Relaxed point defects in Y5Cu4Ni8 (Imm2)

Each is one defect in a periodic cell, named by the atoms that it adds and removes. Nearby atoms may have rearranged, and its site needn't be the most stable one. Unless it was free, the lattice is the bulk crystal's, which may come from another functional.

One interstitial He atom (Cu4HeNi8Y5), relaxed in r2SCAN with the lattice free:
18
Lattice="5.1455 0 0.0003 -2.5728 -7.4642 -3.55 -0.0003 -14.9284 -14.1994" pbc="T T T"
Cu 0.002 -21.173 -16.64
Y 2.573 -20.375 -16.147
Ni 1.353 -17.561 -15.024
Ni 3.79 -17.564 -15.027
He 0.012 -14.94 -14.085
Cu 2.575 -16.172 -13.09
Y 0 -16.97 -12.597
Ni -1.377 -14.94 -11.196
Ni 1.376 -14.94 -11.192
Y 2.572 -12.361 -10.494
Cu -0.001 -13.648 -9.586
Ni 0 -11.176 -9.648
Y -0.001 -10.055 -6.945
Cu 2.572 -8.769 -6.036
Y 0 -7.476 -4.925
Ni 1.218 -4.852 -4.378
Ni 3.925 -4.855 -4.374
Ni 0 -3.776 -2.549
